Relaxed structures from a DFT study of these cases:
- solid Sn(C7H5O2)2 (C7H5O2 has SMILES O=c1cccccc1[O-]); molecular crystal, 2 formula units per primitive cell
- gaseous Sn(C7H5O2)2 (C7H5O2 has SMILES O=c1cccccc1[O-]); 2 formula units per primitive cell

They can include metastable forms, forms that only their symmetry keeps from distorting, and reference structures, such as a clean host or a free molecule. Many lattices were held, and may come from another functional.

The crystal (Sn(C7H5O2)2), relaxed in rev-vdW-DF2 with the lattice free:
{"group": "P-1", "cell": {"a": 7.482, "b": 7.486, "c": 11.885, "alpha": 85.47, "beta": 78.84, "gamma": 75.07}, "sites": [["C", "2i", 0.0796, 0.7794, 0.9437], ["C", "2i", 0.0932, 0.6875, 0.0517], ["C", "2i", 0.1367, 0.5221, 0.6148], ["C", "2i", 0.1841, 0.328, 0.6095], ["C", "2i", 0.2001, 0.6521, 0.5257], ["C", "2i", 0.2303, 0.849, 0.8687], ["C", "2i", 0.2363, 0.6487, 0.1157], ["C", "2i", 0.2952, 0.2102, 0.5238], ["C", "2i", 0.3224, 0.6015, 0.4203], ["C", "2i", 0.3974, 0.2531, 0.4187], ["C", "2i", 0.4052, 0.8484, 0.8961], ["C", "2i", 0.4088, 0.4291, 0.3744], ["C", "2i", 0.4116, 0.6907, 0.0908], ["C", "2i", 0.4854, 0.7795, 0.9923], ["H", "2i", 0.0322, 0.3609, 0.9101], ["H", "2i", 0.1213, 0.2602, 0.6867], ["H", "2i", 0.2051, 0.5728, 0.1968], ["H", "2i", 0.3015, 0.0634, 0.5423], ["H", "2i", 0.3532, 0.7216, 0.3688], ["H", "2i", 0.3721, 0.2039, 0.0123], ["H", "2i", 0.4815, 0.137, 0.366], ["H", "2i", 0.4918, 0.9141, 0.8288], ["H", "2i", 0.4971, 0.3534, 0.8451], ["H", "2i", 0.4992, 0.5693, 0.7094], ["O", "2i", 0.0266, 0.5962, 0.7073], ["O", "2i", 0.0753, 0.196, 0.095], ["O", "2i", 0.1385, 0.8257, 0.5482], ["O", "2i", 0.1957, 0.9183, 0.7684], ["Sn", "2i", 0.0655, 0.1013, 0.283]]}

A free molecule (14 C, 10 H, 4 O and 1 Sn atoms), relaxed in rev-vdW-DF2:
29
pbc="F F F"
H 2.797 1.832 4.377
H -4.949 -2.28 -0.802
H 2.556 3.693 2.952
H 2.714 -0.445 3.78
H -3.386 -3.866 -1.572
H -4.637 0.044 -0.585
H 2.184 3.746 0.647
H 2.37 -1.405 1.677
H -1.19 -3.54 -2.298
H -2.742 1.328 -1.058
O 1.942 2.034 -1.088
O 1.983 -0.531 -0.564
O 0.253 -1.577 -2.558
O -0.505 0.838 -1.891
C 2.626 1.613 3.32
C -3.969 -1.893 -1.09
C 2.483 2.713 2.47
C 2.575 0.269 2.961
C -3.038 -2.828 -1.548
C -3.779 -0.519 -0.962
C 2.261 2.754 1.101
C 2.37 -0.312 1.712
C -1.732 -2.644 -1.98
C -2.654 0.253 -1.242
C 2.116 1.717 0.147
C 2.155 0.268 0.446
C -0.943 -1.473 -2.094
C -1.382 -0.107 -1.73
Sn 1.523 0.317 -2.53

A free molecule (14 C, 10 H, 4 O and 1 Sn atoms), relaxed in rev-vdW-DF2:
29
pbc="F F F"
H 2.847 1.85 4.396
H -4.978 -2.299 -0.881
H 2.578 3.708 2.971
H 2.765 -0.427 3.803
H -3.396 -3.88 -1.623
H -4.676 0.025 -0.653
H 2.175 3.755 0.671
H 2.399 -1.393 1.707
H -1.186 -3.547 -2.301
H -2.776 1.314 -1.086
O 1.921 2.039 -1.058
O 1.984 -0.524 -0.532
O 0.256 -1.58 -2.53
O -0.522 0.832 -1.879
C 2.663 1.629 3.342
C -3.994 -1.909 -1.148
C 2.503 2.727 2.492
C 2.613 0.284 2.986
C -3.051 -2.842 -1.589
C -3.809 -0.536 -1.014
C 2.263 2.764 1.125
C 2.395 -0.3 1.74
C -1.737 -2.653 -1.994
C -2.68 0.24 -1.27
C 2.111 1.724 0.175
C 2.162 0.277 0.476
C -0.949 -1.48 -2.091
C -1.399 -0.116 -1.734
Sn 1.516 0.319 -2.499
